Relaxed point defects in Cs2PdCl4 (P4/mmm)

Each is one defect in a periodic cell, named by the atoms that it adds and removes. Nearby atoms may have rearranged, and its site needn't be the most stable one. Unless it was free, the lattice is the bulk crystal's, which may come from another functional.

One interstitial H atom (Cl32Cs16HPd8, charge +1), loosely relaxed in r2SCAN+rVV10:
57
Lattice="7.3951 7.3951 -9.2083 7.3951 -7.3951 -9.2083 -7.3951 7.3951 -9.2083" pbc="T T T"
Cl 5.773 5.774 -22.988
Cs 7.406 3.703 -20.695
Cs 3.702 7.409 -20.695
Cl 1.635 1.641 -19.099
Cl 5.803 1.579 -18.377
Cl 9.07 1.606 -18.424
Cl 1.574 5.805 -18.379
Cl 5.773 5.775 -18.392
Cl 1.603 9.073 -18.423
Pd 7.458 -0.054 -18.324
Pd -0.057 7.461 -18.328
Cs 3.635 0.035 -16.174
Cs 0.032 3.638 -16.174
Cs 11.106 0.05 -16.066
Cs 7.472 3.711 -16.124
Cs 3.709 7.471 -16.124
Cs 0.049 11.11 -16.067
Cl 5.668 -1.557 -13.971
Cl -1.56 5.669 -13.969
Pd 7.347 0.045 -13.863
Cl 1.657 1.66 -13.857
Cl 5.717 1.693 -13.889
Cl 1.689 5.718 -13.886
Cl 5.803 5.804 -13.883
Pd 0.041 7.349 -13.862
Cl 1.664 -1.617 -13.798
Cl 8.976 -1.613 -13.799
Pd 0.017 0.016 -13.81
Cl -1.616 1.664 -13.8
Cl 9.007 1.657 -13.774
Cl -1.615 8.979 -13.8
Cl 1.653 9.009 -13.774
Cs 7.034 -3.287 -11.483
Cs 3.687 0.076 -11.499
Cs 0.073 3.688 -11.498
Cs 7.301 3.654 -11.503
Cs -3.288 7.04 -11.482
Cs 3.653 7.304 -11.504
Cl -5.753 5.778 -9.351
Cl 5.772 -5.748 -9.35
Cl 1.666 -1.613 -9.192
Pd 0.017 0.018 -9.181
Cl -1.614 1.669 -9.19
Cl 1.658 1.661 -9.151
Cl 5.704 1.71 -9.109
Cl 1.706 5.706 -9.112
Cl 5.795 5.798 -9.132
Cl 5.663 -1.539 -9.008
Cl -1.541 5.665 -9.008
Cs 3.62 0.052 -6.808
Cs 0.051 3.623 -6.807
Cl 1.654 -1.611 -4.411
Cl -1.611 1.655 -4.414
Pd 0.004 0.005 -4.327
Cl 1.631 1.633 -3.822
H 1.641 1.645 -2.236
Pd -0.002 0.004 -0.222

One interstitial H atom (Cl32Cs16HPd8, charge -1, atomic moments summing to 1.8 μB), relaxed in r2SCAN+rVV10:
57
Lattice="7.3951 7.3951 -9.2083 7.3951 -7.3951 -9.2083 -7.3951 7.3951 -9.2083" pbc="T T T"
Cl 5.675 5.67 -23.28
Cl 5.638 9.145 -23.197
Cs 7.398 3.806 -20.832
Cs 3.806 7.381 -20.83
Cl 5.766 1.653 -18.506
Cl 9.018 1.66 -18.523
Cl 1.643 5.761 -18.5
Cl 1.667 9.008 -18.513
Cl 5.761 5.752 -18.404
Cl 5.755 9.033 -18.401
Cl 13.031 1.75 -18.264
Cl 1.721 1.724 -18.169
Pd 0.001 0 -17.828
H 0.001 0.001 -16.124
Cs 3.801 -0.039 -16.123
Cs 10.991 0.041 -16.123
Cs 7.397 3.633 -16.126
Cs -0.055 3.794 -16.124
Cs 3.641 7.378 -16.127
Cs 0.057 10.997 -16.124
Pd 0.001 0.002 -14.422
Cl 1.722 1.727 -14.07
Cl 1.758 -1.748 -13.988
Cl 5.762 5.753 -13.85
Cl 5.754 9.033 -13.853
Cl 5.776 -1.659 -13.73
Cl 9.026 -1.651 -13.745
Pd 7.396 0.001 -13.731
Cl 5.766 1.653 -13.745
Cl 9.017 1.661 -13.729
Cl -1.666 5.786 -13.734
Cl 1.644 5.76 -13.749
Pd 0.001 7.396 -13.729
Cl -1.641 9.031 -13.747
Cl 1.668 9.006 -13.733
Cs 3.591 0.016 -11.622
Cs -0.002 3.592 -11.624
Cs 7.395 -3.805 -11.418
Cs 7.397 3.807 -11.418
Cs -3.808 7.413 -11.421
Cs 3.81 7.379 -11.421
Cl 5.731 -1.61 -9.305
Pd 7.396 0.002 -9.3
Cl 5.753 1.637 -9.291
Cl -1.621 5.738 -9.314
Cl 1.63 5.745 -9.298
Pd 0.001 7.396 -9.308
Cl 1.643 -1.636 -9.192
Pd 0.001 0.001 -9.187
Cl 1.637 1.645 -9.196
Cl -5.634 5.646 -9.056
Cl 5.676 5.671 -8.961
Cs 3.756 0.021 -6.918
Cs 0.001 3.764 -6.918
Cl 1.643 -1.634 -4.644
Pd 0.002 0.003 -4.648
Cl 1.637 1.646 -4.64

One interstitial H atom (Cl32Cs16HPd8, atomic moments summing to 0.9 μB), relaxed in r2SCAN+rVV10:
57
Lattice="7.3951 7.3951 -9.2083 7.3951 -7.3951 -9.2083 -7.3951 7.3951 -9.2083" pbc="T T T"
Pd 7.394 7.394 -23.607
Cl 5.73 5.723 -23.341
Cl 5.711 9.072 -23.287
Cs 7.398 3.795 -20.813
Cs 3.794 7.382 -20.81
Cl 5.771 1.658 -18.52
Cl 9.017 1.662 -18.531
Cl 1.649 5.765 -18.516
Cl 1.668 9.009 -18.526
Cl 5.761 5.753 -18.418
Cl 5.754 9.034 -18.417
Cl 13.099 1.685 -18.173
Cl 1.671 1.679 -18.116
Pd 0.001 0.001 -17.838
H 0.001 0.001 -16.129
Cs 3.903 -0.026 -16.128
Cs 10.889 0.029 -16.128
Cs 7.399 3.66 -16.126
Cs -0.043 3.9 -16.128
Cs 3.664 7.381 -16.125
Cs 0.045 10.892 -16.127
Cl 1.685 -1.676 -14.078
Cl 1.664 1.671 -14.132
Cl 5.761 5.752 -13.831
Cl 5.753 9.033 -13.832
Cl 5.777 -1.66 -13.721
Cl 9.022 -1.656 -13.732
Pd 7.397 0.002 -13.722
Cl 5.772 1.658 -13.733
Cl 9.017 1.663 -13.719
Cl -1.666 5.785 -13.724
Cl 1.649 5.764 -13.735
Pd 0.002 7.396 -13.721
Cl -1.646 9.028 -13.733
Cl 1.67 9.008 -13.724
Cs 3.603 0.015 -11.602
Cs -0.001 3.603 -11.605
Cs 7.394 -3.797 -11.432
Cs 7.398 3.799 -11.433
Cs -3.798 7.411 -11.435
Cs 3.8 7.381 -11.436
Cl 5.729 -1.61 -9.317
Pd 7.396 0.002 -9.321
Cl 5.748 1.633 -9.307
Cl -1.62 5.736 -9.323
Cl 1.626 5.74 -9.311
Pd 0.001 7.397 -9.318
Cl 1.644 -1.636 -9.208
Pd 0.002 0.002 -9.2
Cl 1.638 1.646 -9.209
Cl -5.702 5.712 -8.964
Cl 5.725 5.718 -8.908
Cs 3.733 0.017 -6.916
Cs -0.001 3.737 -6.918
Cl 1.643 -1.635 -4.624
Pd 0.001 0.001 -4.629
Cl 1.636 1.645 -4.622
